Relaxed structures: SiP

In SiP, every Si atom was replaced by Sn or Pb. Each began in the structure of SiP, and the atoms and the lattice relaxed within its symmetry.

SiP (C2/m), relaxed in r2SCAN+rVV10 (our DFT code):
{"group": "C2/m", "cell": {"a": 15.836, "b": 3.525, "c": 9.345, "beta": 107.66}, "sites": [["P", "4i", 0.0427, 0, 0.3227], ["P", "4i", 0.1499, 0.5, 0.0542], ["P", "4i", 0.1657, 0.5, 0.6711], ["Si", "4i", 0.0686, 0, 0.0941], ["Si", "4i", 0.1324, 0.5, 0.4183], ["Si", "4i", 0.2403, 0.5, 0.2941]]}

SiP (C2/m), relaxed in vdW-DF3-opt2 (Quantum ESPRESSO):
{"group": "C2/m", "cell": {"a": 15.414, "b": 3.541, "c": 9.18, "beta": 105.28}, "sites": [["P", "4i", 0.0393, 0, 0.3276], ["P", "4i", 0.1537, 0.5, 0.0496], ["P", "4i", 0.1603, 0.5, 0.6782], ["Si", "4i", 0.0692, 0, 0.0935], ["Si", "4i", 0.131, 0.5, 0.4216], ["Si", "4i", 0.2431, 0.5, 0.2911]]}

SiP (C2/m), relaxed in optB88-vdW (VASP):
{"group": "C2/m", "cell": {"a": 15.713, "b": 3.553, "c": 9.303, "beta": 106.28}, "sites": [["P", "4i", 0.041, 0, 0.3253], ["P", "4i", 0.1518, 0.5, 0.0518], ["P", "4i", 0.1636, 0.5, 0.6746], ["Si", "4i", 0.0687, 0, 0.0932], ["Si", "4i", 0.1314, 0.5, 0.4197], ["Si", "4i", 0.2413, 0.5, 0.2923]]}

SnP (C2/m), relaxed in r2SCAN+rVV10 (our DFT code):
{"group": "C2/m", "cell": {"a": 16.075, "b": 3.931, "c": 9.753, "beta": 97.49}, "sites": [["P", "4i", 0.0331, 0, 0.3437], ["P", "4i", 0.14, 0.5, 0.7025], ["P", "4i", 0.167, 0.5, 0.0438], ["Sn", "4i", 0.0744, 0, 0.0971], ["Sn", "4i", 0.1241, 0.5, 0.439], ["Sn", "4i", 0.2415, 0, 0.7229]]}

SnP (C2/m), relaxed in rVV10 (our DFT code):
{"group": "C2/m", "cell": {"a": 16.256, "b": 4.011, "c": 9.893, "beta": 97.22}, "sites": [["P", "4i", 0.032, 0, 0.3431], ["P", "4i", 0.1383, 0.5, 0.7041], ["P", "4i", 0.1679, 0.5, 0.0412], ["Sn", "4i", 0.075, 0, 0.0961], ["Sn", "4i", 0.1234, 0.5, 0.439], ["Sn", "4i", 0.2404, 0, 0.7245]]}

SnP (C2/m), relaxed in optB88-vdW (SIESTA):
{"group": "C2/m", "cell": {"a": 16.095, "b": 4.026, "c": 9.875, "beta": 96.29}, "sites": [["P", "4i", 0.0301, 0, 0.3451], ["P", "4i", 0.1354, 0.5, 0.7066], ["P", "4i", 0.1698, 0.5, 0.0394], ["Sn", "4i", 0.0749, 0, 0.096], ["Sn", "4i", 0.1229, 0.5, 0.44], ["Sn", "4i", 0.2393, 0, 0.7255]]}

PbP (C2/m), unstable to distortion according to a learned potential, relaxed in r2SCAN+rVV10 (our DFT code):
{"group": "C2/m", "cell": {"a": 19.099, "b": 3.288, "c": 10.073, "beta": 102.29}, "sites": [["P", "4i", 0.027, 0, 0.6136], ["P", "4i", 0.0329, 0.5, 0.3145], ["P", "4i", 0.2227, 0.5, 0.9348], ["Pb", "4i", 0.0724, 0, 0.9324], ["Pb", "4i", 0.1661, 0.5, 0.5165], ["Pb", "4i", 0.1744, 0, 0.2333]]}

PbP (C2/m), unstable to distortion according to a learned potential, relaxed in rVV10 (our DFT code):
{"group": "C2/m", "cell": {"a": 19.11, "b": 3.358, "c": 10.465, "beta": 103.09}, "sites": [["P", "4i", 0.0264, 0.5, 0.3133], ["P", "4i", 0.0307, 0, 0.609], ["P", "4i", 0.2229, 0.5, 0.9352], ["Pb", "4i", 0.0712, 0, 0.9314], ["Pb", "4i", 0.1687, 0.5, 0.5173], ["Pb", "4i", 0.174, 0, 0.2353]]}

PbP (C2/m), unstable to distortion according to a learned potential, relaxed in vdW-DF3-opt2 (Quantum ESPRESSO):
{"group": "C2/m", "cell": {"a": 18.711, "b": 3.318, "c": 10.175, "beta": 102.36}, "sites": [["P", "4i", 0.029, 0.5, 0.3101], ["P", "4i", 0.031, 0, 0.6114], ["P", "4i", 0.2216, 0.5, 0.934], ["Pb", "4i", 0.0728, 0, 0.9299], ["Pb", "4i", 0.1672, 0.5, 0.5215], ["Pb", "4i", 0.1732, 0, 0.237]]}

PbP (C2/m), unstable to distortion according to a learned potential, relaxed in optB88-vdW (VASP):
{"group": "C2/m", "cell": {"a": 18.931, "b": 3.338, "c": 10.295, "beta": 102.65}, "sites": [["P", "4i", 0.0279, 0.5, 0.3113], ["P", "4i", 0.0306, 0, 0.6107], ["P", "4i", 0.2223, 0.5, 0.9346], ["Pb", "4i", 0.0723, 0, 0.9313], ["Pb", "4i", 0.1682, 0.5, 0.519], ["Pb", "4i", 0.1728, 0, 0.2362]]}
